Relaxed point defects in SrZrO3 (Pnma)

Each is one defect in a periodic cell, named by the atoms that it adds and removes. Nearby atoms may have rearranged, and its site needn't be the most stable one. Unless it was free, the lattice is the bulk crystal's, which may come from another functional.

One O vacancy (O47Sr16Zr16, charge +2), loosely relaxed in r2SCAN:
79
Lattice="0 0 11.5884 -5.8389 -8.2093 5.7942 5.8389 -8.2093 5.7942" pbc="T T T"
Zr -2.909 -4.104 2.917
Sr -0.198 -2.05 2.951
O 1.286 -3.749 4.169
O -1.643 -3.771 4.544
O -0.07 -6.157 5.336
Zr 0 -8.2 5.792
Sr -2.75 -6.157 5.786
Zr 0.001 -4.115 5.792
Sr 3.06 -6.156 5.861
O 0.116 -2.05 6.205
O 1.622 -7.884 7.076
O -4.214 -7.753 7.14
O 1.622 -4.43 7.075
O 4.532 -7.906 7.408
O -1.33 -7.768 7.439
O -1.331 -4.546 7.437
O -2.804 -10.289 8.181
O 2.994 -10.263 8.293
Zr -2.915 -8.411 8.611
Sr -0.075 -10.327 8.717
Zr 2.911 -8.208 8.689
Sr 0.229 -6.156 8.665
Zr 2.91 -4.107 8.688
Sr -0.078 -1.99 8.719
O 2.859 -6.157 9.114
O -4.521 -8.374 9.927
O 1.3 -12.012 9.996
O 1.271 -8.54 9.959
O 1.272 -3.775 9.96
O -1.626 -11.943 10.307
O 4.216 -8.525 10.304
O -1.695 -8.387 10.292
O -1.694 -3.929 10.291
O -0.156 -14.367 11.15
O -0.089 -6.157 11.186
Sr 2.749 -10.2 11.464
Zr -0.005 -16.405 11.599
Zr -0.005 -12.328 11.598
Sr -3.062 -10.254 11.593
Zr 0.006 -8.204 11.593
Sr 3.086 -6.158 11.627
Zr 0.005 -4.11 11.592
Sr -2.728 -6.157 11.763
O 0.102 -10.264 12.022
O 0.103 -2.05 12.02
O 1.625 -12.77 12.934
O -4.196 -7.903 12.872
O 1.647 -7.877 12.858
O 1.646 -4.438 12.859
O -1.306 -12.617 13.201
O -1.281 -7.897 13.22
O 4.569 -7.885 13.232
O -1.281 -4.417 13.219
O 3.035 -10.236 13.975
O -2.845 -10.261 14.088
Zr 2.925 -12.115 14.405
Sr 0.156 -6.158 14.432
Sr 0.01 -14.366 14.465
Sr -0.2 -10.262 14.541
Zr -2.909 -8.211 14.506
Zr 2.924 -8.162 14.503
Zr 2.924 -4.152 14.503
O -2.996 -6.157 14.864
O 2.815 -6.157 14.95
O 1.318 -12.151 15.72
O 1.286 -8.565 15.757
O -4.54 -8.512 15.789
O -1.622 -12 16.097
O 4.212 -8.581 16.102
O -1.644 -8.544 16.134
O -0.127 -14.367 16.984
Sr -3.089 -10.323 17.26
Zr 0.004 -16.405 17.39
Zr 0.004 -12.329 17.39
Sr 2.778 -10.272 17.387
O 0.118 -10.265 17.792
O 1.642 -12.621 18.666
O -1.271 -12.639 19.025
Sr 0.173 -14.366 20.244

One interstitial O atom (O49Sr16Zr16, charge -2), loosely relaxed in r2SCAN:
81
Lattice="0 0 11.5884 -5.8389 -8.2093 5.7942 5.8389 -8.2093 5.7942" pbc="T T T"
Sr -0.081 -1.948 2.742
Zr -2.869 -4.097 2.928
O 1.232 -3.723 4.146
O -1.685 -3.809 4.636
O 0.035 -6.157 5.383
Sr 2.871 -6.155 5.719
Zr 0.01 -4.062 5.815
Zr 0.02 -0.04 5.828
Sr -2.64 -6.161 5.877
O 0.141 -2.053 6.339
O -4.199 -8.446 7.1
O 1.667 -7.891 7.073
O 1.664 -4.424 7.076
O -1.264 -7.822 7.446
O -1.266 -4.492 7.442
O 4.576 -7.884 7.466
O -2.648 -10.287 8.341
O 3.067 -10.253 8.336
Zr -2.902 -12.309 8.736
Zr -2.935 -8.232 8.659
Zr 2.928 -8.196 8.709
Sr 0.179 -6.156 8.694
Zr 2.928 -4.115 8.708
Sr -0.168 -10.339 8.873
Sr -0.168 -1.974 8.874
O -3.153 -6.157 8.999
O 2.837 -6.156 9.193
O 1.261 -12.154 9.93
O 1.241 -8.505 9.908
O 1.243 -3.806 9.911
O -4.571 -8.55 9.982
O -1.739 -11.994 10.383
O 4.204 -8.475 10.374
O -1.713 -8.395 10.369
O -1.711 -3.916 10.367
O -0.733 -14.366 10.604
O -0.073 -6.156 11.235
Sr -2.767 -6.156 11.537
Zr 0.001 -16.118 11.568
Zr -0.001 -12.613 11.569
Sr 2.693 -10.251 11.597
Sr -2.987 -10.248 11.587
Zr -0.006 -8.246 11.585
Zr -0.007 -4.066 11.585
Sr 3.098 -6.157 11.72
O -0.063 -10.284 11.791
O -0.061 -2.029 11.793
O 0.905 -14.365 12.291
O 1.695 -8.066 12.792
O -4.103 -7.912 12.844
O 1.695 -4.247 12.793
O 1.634 -12.072 12.899
O -1.264 -12.638 13.261
O -1.189 -7.974 13.291
O 4.595 -7.871 13.264
O -1.19 -4.337 13.291
O -2.771 -10.268 14.13
O 3.192 -10.236 14.135
Sr -0.08 -10.367 14.329
Zr 2.904 -12.291 14.455
Zr -2.868 -8.214 14.517
Zr 2.937 -8.215 14.53
Sr 0.102 -6.155 14.461
Sr 0.072 -14.366 14.571
O 2.596 -6.157 14.771
O -2.816 -6.156 14.885
O 1.232 -8.591 15.735
O -4.579 -8.367 15.721
O 1.269 -11.972 15.776
O -1.633 -12.047 16.167
O -1.687 -8.502 16.227
O 4.099 -8.529 16.178
O -0.01 -14.366 17.101
Zr 0.021 -12.272 17.417
Sr -3.145 -10.27 17.392
Sr 2.85 -10.277 17.383
Zr 0.009 -8.251 17.404
O 0.14 -10.26 17.927
O 1.734 -12.611 18.641
O -1.246 -12.652 19.057
Sr 0.296 -14.365 20.067

One interstitial Sr atom (O48Sr17Zr16, charge +3, atomic moments summing to 0.9 μB), loosely relaxed in r2SCAN:
81
Lattice="0 0 11.5884 -5.8389 -8.2093 5.7942 5.8389 -8.2093 5.7942" pbc="T T T"
Zr 2.889 -4.095 2.909
Sr -0.135 -1.951 2.906
O 1.239 -3.756 4.096
O -1.667 -3.851 4.541
O -0.065 -6.156 5.389
Sr -2.586 -6.157 5.652
Zr 0.037 -4.1 5.734
Sr 3.175 -6.156 5.847
Zr 0.02 -0.045 5.864
O 0.149 -2.046 6.111
O -3.995 -8.078 6.841
O 1.737 -7.963 6.952
O 1.736 -4.351 6.953
O -1.148 -8.022 7.458
O 4.681 -7.797 7.494
O -1.148 -4.287 7.458
O -2.858 -10.259 8.323
O 3.128 -10.253 8.27
Zr -2.849 -8.258 8.649
Zr 2.833 -8.273 8.639
Sr 0.111 -6.156 8.642
Zr -2.849 -4.056 8.649
Zr 2.834 -4.041 8.64
Sr -0.183 -10.244 8.664
Sr -0.182 -2.07 8.666
O -2.75 -6.156 8.832
O 2.634 -6.157 9.066
O 1.217 -11.961 9.833
O -4.649 -8.13 9.825
O 1.255 -8.58 9.917
O 1.257 -3.733 9.919
O -1.685 -8.498 10.336
O -1.684 -3.816 10.335
O -1.704 -12.041 10.379
O 4.166 -8.356 10.355
O 0.049 -14.366 11.192
O 0.026 -6.157 11.168
Zr 0.001 -12.234 11.474
Sr 2.757 -10.252 11.542
Sr -2.784 -6.157 11.542
Zr 0 -0.079 11.474
Sr -3.037 -10.258 11.574
Zr -0.025 -8.218 11.584
Zr -0.025 -4.095 11.584
Sr 2.775 -6.155 11.69
O 0.045 -10.26 11.999
O 0.045 -2.053 11.999
O 1.845 -12.444 12.635
O -4.097 -7.987 12.756
O 1.647 -7.957 12.835
O 1.647 -4.357 12.836
O -1.259 -7.864 13.204
O -1.26 -4.451 13.202
O -1.158 -12.725 13.287
O 4.627 -8.095 13.32
Sr 0.896 -14.365 13.493
O -2.711 -10.27 14.065
O 2.978 -10.262 14.12
Sr 0.137 -6.156 14.422
Sr -0.135 -10.361 14.494
Zr -2.899 -8.208 14.453
Zr 2.889 -8.216 14.497
Zr -2.9 -4.105 14.452
O -3.054 -6.157 14.833
O 2.862 -6.156 14.808
Sr -0.928 -14.366 15.315
O 1.191 -12.39 15.62
O -4.622 -8.561 15.627
O 1.238 -8.554 15.684
O -1.668 -8.462 16.13
O -1.672 -12.168 16.15
O 4.134 -8.48 16.174
Sr -3.082 -10.271 17.337
Zr 0.035 -8.213 17.325
Sr 2.802 -10.264 17.368
O -0.192 -14.366 17.528
Zr 0.019 -12.268 17.453
O 0.15 -10.267 17.698
O 1.742 -12.536 18.55
O -1.211 -12.429 19.116
Sr 0.164 -14.365 20.206

O in place of one Sr atom (O49Sr15Zr16, charge +2), loosely relaxed in r2SCAN:
80
Lattice="0 0 11.5884 -5.8389 -8.2093 5.7942 5.8389 -8.2093 5.7942" pbc="T T T"
Zr -2.906 -4.106 2.915
Sr -0.152 -2.076 2.946
O 1.308 -3.829 4.185
O -1.655 -3.807 4.56
O -0.105 -6.164 5.374
Zr -0.007 -8.218 5.808
Sr -2.741 -6.093 5.837
Zr -0.011 -4.106 5.819
Sr 2.995 -6.158 5.855
O 0.083 -2.08 6.254
O 1.551 -7.874 7.144
O 1.59 -4.446 7.108
O 4.364 -8.07 7.268
O -1.409 -7.846 7.4
O -4.379 -7.575 7.362
O -1.305 -4.515 7.455
O -2.898 -10.278 8.118
O 2.918 -10.261 8.384
Sr -0.025 -10.331 8.713
Zr 2.943 -8.171 8.723
Sr 0.176 -6.166 8.657
Zr 2.944 -4.17 8.708
Sr -0.058 -2.018 8.722
Zr -2.848 -8.427 8.789
O -3.381 -6.213 8.948
O 2.728 -6.163 9.151
O 1.255 -12.083 9.929
O 1.283 -8.529 9.992
O 1.275 -3.802 9.977
O -4.441 -8.752 10.055
O -1.578 -11.904 10.223
O -1.628 -8.535 10.321
O 4.227 -8.516 10.327
O -1.672 -3.844 10.307
O -0.19 -14.371 11.151
O -0.21 -6.157 11.179
Sr 2.752 -10.255 11.502
Zr -5.789 -8.229 11.54
Zr -0.002 -12.347 11.607
Zr 0.034 -8.193 11.609
Sr 3.184 -6.162 11.628
Zr 0.006 -4.114 11.589
Sr -3.013 -10.349 11.667
Sr -2.808 -6.169 11.684
O 0.099 -10.246 11.986
O 0.198 -2.024 12.035
O 1.737 -12.43 12.724
O -4.19 -7.964 12.917
O 1.652 -7.845 12.864
O 1.64 -4.5 12.85
O -1.46 -12.434 13.05
O -1.269 -7.94 13.246
O 4.58 -7.881 13.196
O -1.255 -4.358 13.25
O 1.188 -14.668 14.049
O 3.08 -10.228 13.985
O -2.933 -10.276 14.205
Zr 2.887 -12.157 14.443
Sr -0.172 -10.233 14.513
Zr -2.902 -8.205 14.527
Zr 2.948 -8.186 14.457
Sr 0.176 -6.148 14.459
O -2.979 -6.157 14.88
O 2.907 -6.156 14.924
O 1.346 -11.812 15.767
O 1.333 -8.495 15.786
O -4.454 -8.463 15.936
O 4.274 -8.63 16.035
O -1.613 -12.05 16.101
O -1.589 -8.575 16.1
O 0.109 -14.377 17.16
Sr -3.047 -10.349 17.233
Zr 0.054 -12.321 17.302
Sr 2.767 -10.239 17.407
Zr 5.72 -8.196 17.354
O 0.103 -10.26 17.817
O 1.685 -12.566 18.635
O -1.272 -12.611 18.957
Sr 0.15 -14.329 20.188
Zr -2.891 -12.335 20.26

O in place of one Sr atom (O49Sr15Zr16, charge -2), loosely relaxed in r2SCAN:
80
Lattice="0 0 11.5884 -5.8389 -8.2093 5.7942 5.8389 -8.2093 5.7942" pbc="T T T"
Sr -0.189 -2.085 2.903
O 1.259 -3.833 4.111
O -1.667 -3.773 4.504
O -0.146 -6.157 5.328
Sr -2.748 -6.157 5.812
Sr 3.105 -6.156 5.799
Zr -0.011 -4.105 5.77
O 0.118 -2.053 6.169
O -4.085 -7.992 6.915
O 1.637 -7.885 7.01
O 1.637 -4.427 7.011
O 4.485 -7.998 7.318
O -1.262 -7.927 7.41
O -1.262 -4.389 7.409
O -2.817 -10.245 8.237
O 2.987 -10.264 8.26
Zr 2.942 -8.181 8.646
Sr 0.075 -6.159 8.637
Sr -0.198 -10.254 8.678
Zr -3.006 -8.184 8.662
Sr -0.198 -2.059 8.68
O -2.824 -6.158 9.081
O 2.685 -6.156 9.064
O 1.23 -11.991 9.889
O 1.279 -8.531 9.937
O 1.282 -3.778 9.939
O -4.497 -8.756 9.956
O -1.651 -11.99 10.312
O -1.648 -8.533 10.302
O 4.186 -8.512 10.311
O -1.644 -3.78 10.301
O -0.114 -14.365 11.094
O -0.035 -6.156 11.161
Sr -3.067 -10.305 11.527
Sr 2.737 -10.27 11.53
Zr -5.809 -8.235 11.498
Zr -0.019 -8.238 11.547
Sr 2.863 -6.158 11.513
Zr -0.018 -4.075 11.547
Zr 0.006 -16.381 11.599
Zr 0.007 -12.35 11.601
Sr -2.729 -6.155 11.591
O 0.111 -10.261 11.996
O 0.113 -2.051 11.998
O 1.754 -12.532 12.71
O -4.164 -7.874 12.777
O 1.659 -7.901 12.817
O 1.658 -4.413 12.817
O -1.352 -12.521 13.115
O -1.258 -7.887 13.217
O -1.258 -4.424 13.218
O 4.64 -8.098 13.267
O 3.022 -10.28 14.03
O -2.855 -10.257 14.052
Zr -2.897 -12.342 14.441
Zr 2.959 -8.239 14.441
Sr 0.212 -6.157 14.412
Zr 2.833 -12.339 14.458
Sr -0.19 -10.233 14.489
Zr -2.958 -8.212 14.456
O 2.919 -6.159 14.829
O -3.059 -6.155 14.898
O -4.611 -8.528 15.68
O 1.258 -8.483 15.697
O 1.344 -11.766 15.752
O -1.648 -12.008 16.102
O -1.667 -8.541 16.092
O 4.187 -8.535 16.106
O 0.534 -14.364 16.453
Zr 0.029 -12.288 17.293
Sr -3.099 -10.255 17.325
Sr 2.774 -10.221 17.324
Zr -0.01 -8.208 17.358
O -0.473 -14.366 17.557
O 0.119 -10.259 17.757
O 1.676 -12.646 18.572
O -1.198 -12.425 19.063
Sr 0.115 -14.369 20.166
Zr -2.88 -12.288 20.235
Zr 2.88 -12.31 20.251

O in place of one Zr atom (O49Sr16Zr15, charge +3, atomic moments summing to 2.5 μB), loosely relaxed in r2SCAN:
80
Lattice="0 0 11.5884 -5.8389 -8.2093 5.7942 5.8389 -8.2093 5.7942" pbc="T T T"
Zr 2.897 -4.086 2.885
Sr -0.119 -2.049 2.978
O 1.285 -3.791 4.162
O -1.621 -3.87 4.514
O -0.021 -6.159 5.429
Sr 3.033 -6.225 5.724
Zr -0.013 -8.212 5.805
Sr -2.688 -6.074 5.819
Zr 0.028 -4.1 5.799
O 0.124 -2.052 6.188
O -4.477 -7.632 6.904
O 1.699 -4.414 7.017
O 1.681 -7.942 7.065
O -1.413 -7.883 7.339
O 4.976 -7.803 7.333
O -1.258 -4.382 7.436
O -2.902 -10.226 8.242
O 3.173 -10.26 8.251
Sr 0.158 -6.142 8.552
Sr -0.202 -10.372 8.71
Zr 2.9 -4.153 8.692
Sr -0.192 -2.104 8.72
Zr 2.817 -8.276 8.767
Zr -2.876 -8.231 8.81
O 2.95 -6.222 9.028
O -3.012 -6.163 9.078
O 1.249 -8.619 9.897
O -4.602 -8.45 9.908
O 1.209 -3.971 9.883
O 1.292 -12.005 9.981
O -1.622 -12.11 10.324
O -1.662 -8.631 10.312
O 4.196 -8.507 10.319
O -1.662 -3.694 10.329
O -0.171 -6.235 11.035
O -0.211 -14.445 11.229
Sr 2.801 -10.318 11.528
Zr -0.055 -4.237 11.522
Zr 0.018 -12.256 11.643
Sr -3.088 -10.338 11.623
Zr -5.822 -8.212 11.606
Zr 0 -8.212 11.582
Sr -2.843 -6.103 11.604
Sr 3.12 -6.09 11.589
O 0.11 -10.265 12.014
O 0.094 -15.942 12.125
O 0.357 -2.259 12.17
O 1.683 -7.872 12.719
O 1.653 -12.662 12.848
O -4.113 -7.906 12.774
O 1.589 -4.368 12.821
O -1.211 -7.914 13.207
O -1.338 -4.586 13.168
O -1.228 -12.481 13.286
O 4.661 -7.963 13.331
O 2.964 -10.265 14.007
O -2.949 -10.246 14.189
Zr 2.891 -8.209 14.349
Zr -2.857 -8.146 14.418
Zr 2.923 -12.296 14.478
Sr 0.15 -6.138 14.497
Zr -2.904 -4.116 14.467
Sr 0.161 -14.213 14.598
Sr -0.164 -10.276 14.556
O 2.752 -6.14 14.757
O -3.132 -6.18 14.947
O -4.457 -8.805 15.652
O 1.258 -12.043 15.752
O 1.361 -8.51 15.773
O -1.537 -8.479 16.027
O -1.687 -12.052 16.155
O 3.858 -8.444 16.232
O -0.103 -14.359 17.068
Sr -3.088 -10.212 17.287
Zr -0.028 -12.29 17.414
Sr 2.697 -10.297 17.377
O 0.073 -10.249 17.791
O 1.623 -12.571 18.672
O -1.278 -12.581 19.045
Sr 0.133 -14.339 20.261
